Relaxed crystal structures

La9Ni5O19 (Fmm2), relaxed in HSE06:
{"group": "Fmm2", "cell": {"a": 5.428, "b": 27.872, "c": 12.362}, "sites": [["La", "4a", 0, 0, 0], ["La", "8c", 0, 0.0905, 0.4583], ["La", "8c", 0, 0.1041, 0.7365], ["La", "8c", 0, 0.1989, 0.2379], ["La", "8c", 0, 0.202, 0.9643], ["Ni", "4a", 0, 0, 0.6105], ["Ni", "8c", 0, 0.0983, 0.1084], ["Ni", "8c", 0, 0.1989, 0.5951], ["O", "4a", 0, 0, 0.4482], ["O", "8b", 0.25, 0.25, 0.1117], ["O", "8c", 0, 0.0813, 0.9195], ["O", "8c", 0, 0.1148, 0.2764], ["O", "8c", 0, 0.1898, 0.7766], ["O", "8c", 0, 0.2124, 0.4218], ["O", "16e", 0.2301, 0.0489, 0.6167], ["O", "16e", 0.2485, 0.1474, 0.5809]]}

La2TiO5 (P21/c), relaxed in HSE06:
{"group": "P2_1/c", "cell": {"a": 9.76, "b": 7.4, "c": 7.169, "beta": 105.43}, "sites": [["La", "4e", 0.1313, 0.1386, 0.4472], ["La", "4e", 0.5244, 0.626, 0.2341], ["Ti", "4e", 0.2005, 0.5906, 0.4752], ["O", "4e", 0.2142, 0.4192, 0.6638], ["O", "4e", 0.1238, 0.4445, 0.2756], ["O", "4e", 0.3909, 0.635, 0.5159], ["O", "4e", 0.1016, 0.7889, 0.4904], ["O", "4e", 0.3895, 0.3818, 0.06]]}

La2TiO5 (P21/c), relaxed in HSE06:
{"group": "P2_1/c", "cell": {"a": 9.223, "b": 5.76, "c": 7.93, "beta": 101.39}, "sites": [["La", "4e", 0.3324, 0.7437, 0.4667], ["La", "4e", 0.0479, 0.2561, 0.3796], ["Ti", "4e", 0.3473, 0.2515, 0.2098], ["O", "4e", 0.5299, 0.0605, 0.2778], ["O", "4e", 0.2311, 0.9958, 0.2276], ["O", "4e", 0.1853, 0.4519, 0.1325], ["O", "4e", 0.3575, 0.3149, 0.467], ["O", "4e", 0.0782, 0.6586, 0.3998]]}

La2TiO5 (C2/c), relaxed in HSE06:
{"group": "C2/c", "cell": {"a": 15.617, "b": 7.276, "c": 11.101, "beta": 121.58}, "sites": [["La", "8f", 0.5343, 0.7557, 0.4647], ["La", "8f", 0.1405, 0.3786, 0.838], ["Ti", "8f", 0.3159, 0.5926, 0.1918], ["O", "8f", 0.4091, 0.5067, 0.3628], ["O", "8f", 0.3834, 0.7897, 0.1796], ["O", "8f", 0.1961, 0.649, 0.1712], ["O", "8f", 0.299, 0.4253, 0.062], ["O", "8f", 0.0143, 0.4062, 0.8941]]}
